Relaxed point defects in Cd3Cs5F11 (P4/mmm)

Each is one defect in a periodic cell, named by the atoms that it adds and removes. Nearby atoms may have rearranged, and its site needn't be the most stable one. Unless it was free, the lattice is the bulk crystal's, which may come from another functional.

One interstitial H atom (Cd15Cs25F55H, charge +1), loosely relaxed in r2SCAN+rVV10:
96
Lattice="-4.4328 -8.8656 0 -8.8656 4.4328 0 4.4328 0 -19.1345" pbc="T T T"
Cd -8.848 -4.432 -19.132
F -6.631 -4.435 -19.13
Cd -4.415 -4.432 -19.123
F -2.199 -4.433 -19.13
F -4.418 -2.217 -19.129
F 0.014 -2.216 -19.129
F -6.633 0.001 -19.131
Cd -4.417 -0.001 -19.129
F -2.2 0.001 -19.131
F 2.234 -0.001 -19.132
F -4.417 2.217 -19.132
Cs -2.208 -6.644 -16.914
F -8.85 -4.428 -16.886
F -4.424 -4.429 -16.876
F 0.005 -4.435 -16.886
Cs -6.643 -2.211 -16.911
Cs -2.21 -2.212 -16.912
Cs 2.224 -2.213 -16.914
F -4.426 -0.004 -16.883
F 0.009 0.007 -16.888
Cs -2.204 2.218 -16.912
Cd -8.859 -4.427 -14.657
Cd -0.002 -4.412 -14.655
F 0 -2.198 -14.657
Cd 0.005 0.016 -14.655
F -4.426 2.223 -14.654
F -4.42 -6.633 -14.632
F 0.004 -6.636 -14.612
F -6.645 -4.405 -14.626
Cd -4.431 -4.418 -14.639
F -2.218 -4.431 -14.63
F -4.446 -2.205 -14.625
F -6.653 -0.007 -14.636
Cd -4.436 0.009 -14.65
F -2.216 0.013 -14.64
F 2.223 0.025 -14.648
Cs -2.229 -2.194 -12.562
Cs -6.647 2.23 -12.568
Cs -2.19 2.22 -12.569
Cs -2.166 -6.65 -12.532
Cs -6.698 -2.192 -12.493
F -8.86 -4.436 -12.417
F -4.442 -4.417 -12.388
F -0.012 -4.401 -12.414
F -4.453 0.01 -12.407
F 0.017 0.018 -12.413
F -6.4 -6.711 -9.561
F -1.301 -6.63 -9.567
Cs -8.753 -4.956 -9.564
Cs -4.222 -4.566 -9.565
Cs -0.038 -3.849 -9.562
H -9.014 -2.188 -9.579
F -7.874 -2.172 -9.552
F -2.387 -2.138 -9.569
Cs -0.036 -0.038 -9.563
Cs -4.251 0.068 -9.565
F -6.617 2.254 -9.567
F -8.822 -4.465 -6.71
F -4.414 -4.441 -6.739
F -8.852 -0.001 -6.716
F -4.428 -0.016 -6.721
F 0.053 -0.008 -6.715
Cs -6.598 -6.668 -6.563
Cs -2.137 -6.676 -6.593
Cs -6.672 -2.224 -6.636
Cs -2.199 -2.223 -6.568
Cs -6.622 2.204 -6.562
F -4.397 -6.662 -4.496
Cd -8.83 -4.457 -4.468
F -2.191 -4.463 -4.496
F -11.045 -4.43 -4.482
F -6.616 -4.431 -4.498
Cd -4.403 -4.448 -4.487
F -8.83 -2.234 -4.517
F -4.423 -2.234 -4.504
Cd -8.842 -0.009 -4.476
F -6.626 -0.037 -4.492
Cd -4.409 -0.02 -4.478
F -2.188 -0.018 -4.491
Cd 0.035 -0.013 -4.474
F -8.841 2.206 -4.472
F -4.404 2.194 -4.475
Cs -6.619 -6.657 -2.214
F -8.828 -4.437 -2.237
F -4.405 -4.433 -2.249
Cs -11.055 -2.222 -2.215
Cs -6.627 -2.223 -2.211
Cs -2.194 -2.222 -2.216
F -8.84 -0.007 -2.242
F -4.404 -0.009 -2.244
F 0.028 0.002 -2.242
Cs -6.624 2.211 -2.214
F -8.848 -6.649 -0.001
F -4.417 -6.648 0.001
Cd -4.417 -4.432 -0.001
Cd -4.416 0 0.002

One interstitial H atom (Cd15Cs25F55H, charge -1), relaxed in r2SCAN+rVV10:
96
Lattice="-4.4328 -8.8656 0 -8.8656 4.4328 0 4.4328 0 -19.1345" pbc="T T T"
F 0.075 -6.625 -19.116
F -2.322 -4.413 -19.08
Cd -0.088 -4.426 -19.102
F 2.187 -4.374 -19.075
F 0.004 -2.214 -19.108
F -2.174 -0.051 -19.077
Cd -4.425 0.001 -19.103
Cd 0.098 -0.001 -19.098
F -4.345 2.196 -19.119
F -0.038 2.199 -19.125
F 2.334 -0.006 -19.043
H -6.631 -4.428 -18.336
Cs -2.211 -6.639 -16.968
F -8.904 -4.433 -16.864
F -4.343 -4.442 -16.853
F -0.011 -4.407 -16.857
Cs -2.257 -2.265 -16.939
Cs 2.268 -2.169 -16.932
F -4.423 -0.002 -16.85
F 0.021 -0.026 -16.852
Cs -6.66 -2.095 -16.81
Cs -2.19 2.103 -16.805
Cd -8.853 -4.424 -14.661
Cd -4.419 -4.435 -14.661
F -4.413 -6.661 -14.601
F 0.018 -6.634 -14.615
F -6.638 -4.43 -14.619
F -2.199 -4.429 -14.598
Cd 0.008 -4.418 -14.629
F -4.428 -2.207 -14.61
F 0.023 -2.212 -14.628
F -6.637 0.044 -14.602
Cd -4.419 0.004 -14.613
F -2.202 -0.033 -14.59
Cd 0.019 -0.007 -14.621
F 2.229 0.003 -14.612
F -4.402 2.216 -14.613
Cs -2.203 -6.649 -12.494
Cs -6.642 -2.222 -12.488
Cs -2.208 -2.227 -12.484
Cs -6.632 2.236 -12.481
Cs -2.199 2.227 -12.476
F -8.855 -4.427 -12.418
F -4.43 -4.431 -12.423
F 0.013 -4.423 -12.401
F -4.427 0.007 -12.39
F 0.006 -0.001 -12.387
F -2.217 -6.656 -9.546
F -6.653 -6.648 -9.534
Cs -8.866 -4.441 -9.518
Cs -4.424 -4.435 -9.539
F -6.656 -2.225 -9.548
F -2.22 -2.217 -9.543
Cs -8.864 -0.002 -9.538
Cs -4.44 -0.005 -9.527
Cs -0.006 0.003 -9.5
F -6.653 2.221 -9.54
F -4.437 -4.434 -6.688
F -8.867 -0.002 -6.696
F -4.442 -0.007 -6.682
Cs -2.229 -6.663 -6.59
Cs -6.651 -6.649 -6.566
F -8.869 -4.438 -6.636
Cs -6.668 -2.25 -6.597
Cs -2.201 -2.188 -6.594
F 0.002 0.005 -6.619
Cs -6.644 2.227 -6.585
F -4.424 -6.631 -4.459
F -11.088 -4.434 -4.542
F -6.666 -4.431 -4.488
Cd -4.458 -4.423 -4.458
F -2.227 -4.353 -4.525
F -8.898 -2.21 -4.467
F -4.444 -2.224 -4.462
F -6.644 -0.092 -4.524
Cd -8.867 -0.003 -4.478
Cd -4.414 -0.022 -4.454
F -2.215 -0.009 -4.53
F -8.843 2.203 -4.459
F -4.438 2.194 -4.461
Cd -8.894 -4.44 -4.376
Cd 0.014 0.002 -4.355
Cs -11.101 -1.932 -2.299
Cs -6.6 1.924 -2.301
F -8.612 -4.424 -2.198
F -4.491 -4.379 -2.217
Cs -2.211 -2.213 -2.156
F -4.371 -0.07 -2.214
F -8.856 0.004 -2.23
F -0.41 0.003 -2.211
Cs -6.668 -6.628 -2.119
Cs -6.672 -2.246 -2.149
F -11.186 -4.441 -1.508
Cd -12.928 -4.43 -0.044
Cd -9.321 -4.432 -0.035
F -8.933 -2.194 0.002

One interstitial H atom (Cd15Cs25F55H, atomic moments summing to 0.6 μB), loosely relaxed in r2SCAN+rVV10:
96
Lattice="-4.4328 -8.8656 0 -8.8656 4.4328 0 4.4328 0 -19.1345" pbc="T T T"
F -2.246 0.263 -19.132
Cs -2.247 -6.644 -16.878
F -8.922 -4.392 -16.869
F -0.008 -4.43 -16.872
Cs -6.682 -2.233 -16.87
Cs 2.161 -2.188 -16.862
F -4.487 0.031 -16.895
F -0.049 -0.024 -16.874
F -4.456 -4.491 -16.821
Cs -2.192 -2.243 -16.803
Cs -2.256 2.239 -16.844
F -4.453 -2.203 -14.653
Cd -4.462 0.012 -14.652
F -4.462 2.229 -14.654
F -4.461 -6.645 -14.624
F -0.018 -6.636 -14.642
Cd -8.899 -4.42 -14.636
F -6.683 -4.414 -14.626
Cd -4.46 -4.425 -14.616
F -2.235 -4.423 -14.615
Cd -0.022 -4.426 -14.627
F -0.011 -2.207 -14.622
F -6.675 0.006 -14.647
F -2.246 0.005 -14.643
Cd -0.029 0.012 -14.634
F 2.184 0.011 -14.642
Cs -2.24 -6.644 -12.491
Cs -6.671 -2.206 -12.492
Cs -2.241 -2.204 -12.485
Cs -6.669 2.224 -12.491
Cs -2.249 2.223 -12.496
F -8.896 -4.425 -12.42
F -4.459 -4.419 -12.406
F -0.015 -4.427 -12.408
F -4.456 0.009 -12.43
F -0.027 0.007 -12.415
F -2.232 -6.651 -9.567
Cs -8.884 -4.435 -9.579
Cs -4.454 -4.436 -9.571
Cs -0.022 -4.435 -9.563
F -6.666 -2.217 -9.571
F -2.232 -2.218 -9.565
Cs -4.45 -0.001 -9.579
Cs -0.016 0.001 -9.572
F -6.667 2.213 -9.564
F -2.233 2.213 -9.572
Cs -6.673 -6.654 -6.65
F -8.885 -4.43 -6.736
F -4.44 -4.44 -6.725
Cs -6.672 -2.216 -6.653
F -8.883 -0.002 -6.706
F -4.456 -0.006 -6.727
F -0.03 -0.002 -6.72
Cs -2.234 -6.651 -6.646
Cs -2.235 -2.22 -6.647
Cs -6.679 2.212 -6.647
F -4.457 -6.65 -4.493
F -11.115 -4.429 -4.519
Cd -8.891 -4.438 -4.525
F -6.666 -4.436 -4.524
Cd -4.451 -4.439 -4.508
F -2.239 -4.439 -4.485
F -8.896 -2.216 -4.485
F -4.449 -2.22 -4.52
Cd -8.892 -0.001 -4.483
F -6.677 -0.003 -4.497
Cd -4.46 0 -4.507
F -2.248 0.003 -4.496
Cd -0.032 -0.001 -4.501
F -8.906 2.216 -4.485
F -4.467 2.208 -4.521
Cs -6.679 -6.65 -2.26
F -8.89 -4.491 -2.318
F -4.436 -4.426 -2.264
Cs -6.624 -2.251 -2.333
Cs -11.11 -2.241 -2.267
Cs -2.268 -2.193 -2.274
F -4.478 -0.031 -2.266
F -0.042 0.035 -2.269
Cs -6.682 2.233 -2.291
F -8.904 0.035 -2.242
Cd -4.52 -8.786 -0.002
F -4.412 -6.618 -0.001
F -11.224 -4.634 0.001
Cd -8.957 -4.614 -0.002
F -6.661 -4.503 -0.003
Cd -4.459 -4.431 -0.001
H -8.957 -2.702 -0.001
F -4.468 -2.236 -0.001
F -8.28 -1.842 -0.006
F -11.094 -0.094 -0.003
Cd -4.503 -0.051 -0.003
F -2.293 0.041 -0.003
Cd -8.906 0.241 -0.001
F -4.39 2.126 -0.004
F -9.122 2.35 0.001

One interstitial H atom (Cd15Cs25F55H, charge +1), relaxed in HSE06:
96
Lattice="-4.4328 -8.8656 0 -8.8656 4.4328 0 4.4328 0 -19.1345" pbc="T T T"
Cd -8.849 -4.432 -19.131
Cd -4.416 -4.432 -19.126
F -2.2 -4.429 -19.126
F -4.415 -2.218 -19.133
F 0.013 -2.214 -19.127
Cd -4.417 -0.001 -19.132
F 2.233 -0.015 -19.128
F -4.4 2.217 -19.127
Cs -2.206 -6.642 -16.906
F -8.836 -4.418 -16.876
F -4.425 -4.429 -16.866
F 0.007 -4.441 -16.877
Cs -6.639 -2.211 -16.902
Cs -2.209 -2.212 -16.907
Cs 2.227 -2.212 -16.91
F -4.418 -0.002 -16.877
F 0.008 0.029 -16.879
Cs -2.203 2.223 -16.906
F -4.414 -6.632 -14.584
F 0.018 -6.639 -14.583
Cd -8.852 -4.429 -14.636
F -6.639 -4.417 -14.586
Cd -4.428 -4.418 -14.615
F -2.215 -4.426 -14.595
Cd 0.002 -4.417 -14.633
F -4.454 -2.206 -14.597
F -0.007 -2.201 -14.639
F -6.651 0.015 -14.616
Cd -4.433 0.007 -14.633
F -2.21 0.014 -14.606
Cd 0.011 0.014 -14.637
F 2.227 0.023 -14.635
F -4.424 2.222 -14.631
Cs -2.149 -6.658 -12.52
Cs -6.7 -2.193 -12.473
Cs -2.232 -2.188 -12.543
Cs -6.639 2.229 -12.544
Cs -2.189 2.217 -12.538
F -8.862 -4.438 -12.384
F -0.004 -4.407 -12.381
F -4.464 0.004 -12.378
F 0.036 0 -12.382
F -4.44 -4.404 -12.346
F -6.381 -6.727 -9.567
F -1.309 -6.61 -9.567
Cs -8.739 -4.982 -9.564
Cs -4.218 -4.569 -9.562
Cs -0.019 -3.83 -9.563
H -9.021 -2.172 -9.562
F -7.886 -2.175 -9.561
F -2.392 -2.134 -9.565
Cs -0.011 -0.017 -9.564
Cs -4.283 0.05 -9.565
F -6.588 2.234 -9.561
F -4.404 -4.436 -6.777
F -4.436 -0.026 -6.754
F -8.829 -4.456 -6.742
Cs -6.679 -2.22 -6.656
F -8.863 0.006 -6.749
F 0.05 -0.005 -6.747
Cs -6.6 -6.671 -6.591
Cs -2.13 -6.681 -6.605
Cs -2.212 -2.214 -6.585
Cs -6.618 2.205 -6.586
F -4.401 -6.659 -4.528
Cd -8.833 -4.455 -4.491
F -2.194 -4.475 -4.519
F -11.05 -4.438 -4.499
F -6.621 -4.439 -4.542
Cd -4.408 -4.444 -4.509
F -8.827 -2.231 -4.53
F -4.41 -2.233 -4.531
Cd -8.845 -0.008 -4.497
F -6.631 -0.035 -4.526
Cd -4.414 -0.02 -4.498
F -2.192 -0.01 -4.515
Cd 0.029 -0.01 -4.492
F -8.851 2.208 -4.502
F -4.405 2.192 -4.505
F -4.421 -4.431 -2.259
F -8.844 -0.002 -2.253
F -4.415 -0.011 -2.253
F 0.009 -0.007 -2.251
Cs -6.628 -6.657 -2.222
F -8.834 -4.449 -2.249
Cs -11.06 -2.222 -2.222
Cs -6.629 -2.224 -2.226
Cs -2.198 -2.224 -2.222
Cs -6.628 2.209 -2.219
F -8.852 -6.648 0.001
F -4.432 -6.65 -0.004
F -11.066 -4.416 -0.003
Cd -4.418 -4.432 -0.001
F -11.068 0.002 0
F -6.635 -0.007 0.001
Cd -4.418 0.001 0.001

One interstitial H atom (Cd15Cs25F55H, atomic moments summing to 0.5 μB), loosely relaxed in HSE06:
96
Lattice="-4.4328 -8.8656 0 -8.8656 4.4328 0 4.4328 0 -19.1345" pbc="T T T"
Cd -8.851 -4.433 -19.13
Cd -4.418 -4.432 -19.124
F -2.2 -4.428 -19.123
Cd 0.014 -4.433 -19.132
F 0.012 -2.216 -19.125
F -6.637 0.002 -19.132
Cd -4.418 -0.001 -19.131
F -2.203 -0.01 -19.132
Cd 0.014 0.001 -19.132
F 2.232 -0.019 -19.127
F -4.398 2.217 -19.127
Cs -2.205 -6.645 -16.91
F -8.836 -4.419 -16.852
Cs -6.638 -2.214 -16.904
Cs -2.209 -2.212 -16.91
Cs 2.23 -2.213 -16.912
F -4.42 0 -16.851
F 0.009 0.023 -16.853
Cs -2.202 2.221 -16.908
F -4.422 -4.43 -16.84
F 0.008 -4.44 -16.845
Cd -8.847 -4.429 -14.619
Cd -4.424 -4.42 -14.598
Cd 0.006 -4.422 -14.615
F -4.454 -2.208 -14.558
F -0.002 -2.21 -14.584
F -6.651 0.008 -14.564
Cd -4.432 0.005 -14.617
F -2.206 0.009 -14.561
Cd 0.015 0.01 -14.621
F 2.232 0.016 -14.596
F -4.421 2.22 -14.581
F -4.401 -6.635 -14.542
F 0.027 -6.638 -14.548
F -6.636 -4.424 -14.55
F -2.209 -4.431 -14.547
Cs -2.144 -6.67 -12.523
Cs -6.694 -2.202 -12.457
Cs -2.233 -2.187 -12.536
Cs -6.627 2.231 -12.538
Cs -2.182 2.218 -12.537
F -0.005 -4.412 -12.352
F 0.047 0.003 -12.35
F -8.866 -4.429 -12.349
F -4.457 -4.386 -12.309
F -4.468 -0.001 -12.346
F -6.365 -6.731 -9.569
F -1.377 -6.582 -9.56
Cs -8.713 -4.976 -9.569
Cs -4.119 -4.63 -9.568
Cs 0.003 -3.806 -9.57
H -9.085 -2.171 -9.566
F -7.959 -2.153 -9.553
F -2.365 -2.129 -9.566
Cs -4.261 0.049 -9.568
Cs 0.013 -0.007 -9.567
F -6.556 2.23 -9.562
F -8.845 -4.444 -6.781
F -4.414 -4.427 -6.816
F -8.866 0.002 -6.791
F -4.446 -0.024 -6.788
F 0.048 -0.006 -6.781
Cs -6.677 -2.222 -6.665
Cs -6.602 -6.669 -6.596
Cs -2.133 -6.686 -6.596
Cs -2.218 -2.21 -6.59
Cs -6.617 2.207 -6.587
F -4.402 -6.659 -4.576
F -2.197 -4.475 -4.563
F -6.626 -4.436 -4.587
F -8.827 -2.23 -4.566
F -4.411 -2.231 -4.571
F -6.635 -0.035 -4.569
F -2.197 -0.004 -4.56
F -8.857 2.208 -4.551
F -4.405 2.195 -4.553
Cd -8.836 -4.452 -4.51
F -11.054 -4.442 -4.535
Cd -4.413 -4.443 -4.528
Cd -8.848 -0.009 -4.518
Cd -4.418 -0.019 -4.515
Cd 0.025 -0.009 -4.51
F -8.837 -4.451 -2.274
F -4.426 -4.434 -2.286
F -8.851 0.001 -2.279
F -4.417 -0.009 -2.278
F 0.002 -0.005 -2.276
Cs -6.631 -6.656 -2.219
Cs -11.062 -2.221 -2.219
Cs -6.632 -2.223 -2.223
Cs -2.201 -2.223 -2.218
Cs -6.63 2.21 -2.215
F -8.852 -6.649 0.002
F -4.434 -6.649 -0.005
F -11.067 -4.415 -0.003
F -8.849 -2.218 0.002

One interstitial H atom (Cd15Cs25F55H, charge -1), relaxed in HSE06:
96
Lattice="-4.4328 -8.8656 0 -8.8656 4.4328 0 4.4328 0 -19.1345" pbc="T T T"
F 0.091 -6.629 -19.114
F -2.287 -4.415 -19.065
Cd -0.067 -4.427 -19.103
F 2.199 -4.364 -19.084
F -4.524 -2.198 -19.118
F 0.013 -2.21 -19.082
F -2.182 -0.079 -19.089
Cd -4.425 0 -19.106
Cd 0.084 0.002 -19.1
F -4.334 2.199 -19.107
F -0.059 2.203 -19.119
F 2.31 0.014 -19.047
H -6.639 -4.433 -18.312
Cs -2.213 -6.639 -16.959
Cs -2.265 -2.279 -16.925
Cs 2.274 -2.15 -16.921
F -8.897 -4.418 -16.829
F -4.369 -4.442 -16.818
F -0.006 -4.421 -16.842
Cs -6.659 -2.102 -16.783
F -4.418 0.003 -16.836
F 0.015 -0.001 -16.837
Cs -2.191 2.108 -16.777
F -4.419 -6.662 -14.55
F 0.021 -6.633 -14.565
Cd -8.858 -4.423 -14.624
F -6.641 -4.448 -14.552
Cd -4.424 -4.437 -14.622
F -2.205 -4.419 -14.552
Cd 0.002 -4.419 -14.602
F -4.454 -2.205 -14.57
F 0.004 -2.214 -14.588
F -6.645 0.046 -14.565
Cd -4.428 0.004 -14.587
Cd 0.012 -0.009 -14.594
F 2.22 0.002 -14.563
F -4.414 2.216 -14.565
F -2.209 -0.018 -14.543
Cs -2.206 -6.652 -12.456
Cs -2.214 -2.22 -12.45
F -8.863 -4.425 -12.375
F -4.424 -4.425 -12.379
F 0.014 -4.427 -12.364
Cs -6.648 -2.225 -12.445
F -4.444 0.001 -12.357
F 0.011 -0.021 -12.351
Cs -6.64 2.231 -12.445
Cs -2.206 2.224 -12.437
F -2.234 -6.666 -9.552
F -6.66 -2.256 -9.555
F -2.216 -2.2 -9.557
Cs -8.869 -4.446 -9.522
Cs -4.427 -4.438 -9.547
Cs -8.867 -0.004 -9.55
Cs -4.437 -0.008 -9.538
Cs -0.005 0.003 -9.512
F -6.636 2.224 -9.542
F -2.221 2.212 -9.541
F -8.875 -4.434 -6.668
F -4.429 -4.432 -6.734
F -8.873 -0.001 -6.746
F -4.451 -0.011 -6.732
F 0.001 0.003 -6.663
Cs -6.654 -6.65 -6.613
Cs -2.232 -6.673 -6.635
Cs -6.671 -2.25 -6.643
Cs -2.202 -2.19 -6.643
Cs -6.645 2.233 -6.631
F -11.085 -4.441 -4.583
F -6.661 -4.432 -4.568
F -2.228 -4.367 -4.577
F -6.649 -0.078 -4.575
F -2.219 0.003 -4.586
F -4.418 -6.628 -4.477
Cd -4.456 -4.42 -4.496
F -8.9 -2.206 -4.49
F -4.426 -2.221 -4.493
Cd -8.871 -0.002 -4.517
Cd -4.418 -0.02 -4.494
F -8.851 2.202 -4.49
F -4.445 2.191 -4.476
Cd -8.888 -4.44 -4.398
Cd 0.011 0.004 -4.393
Cs -11.103 -1.93 -2.323
Cs -6.617 1.921 -2.326
F -8.551 -4.424 -2.219
F -4.473 -4.373 -2.235
Cs -6.664 -2.252 -2.16
Cs -2.207 -2.191 -2.166
F -4.383 -0.058 -2.234
F -8.864 0.005 -2.248
F -0.373 0.001 -2.229
Cs -6.653 -6.638 -2.121
F -11.126 -4.439 -1.508
Cd -12.885 -4.429 -0.041
Cd -9.314 -4.434 -0.038
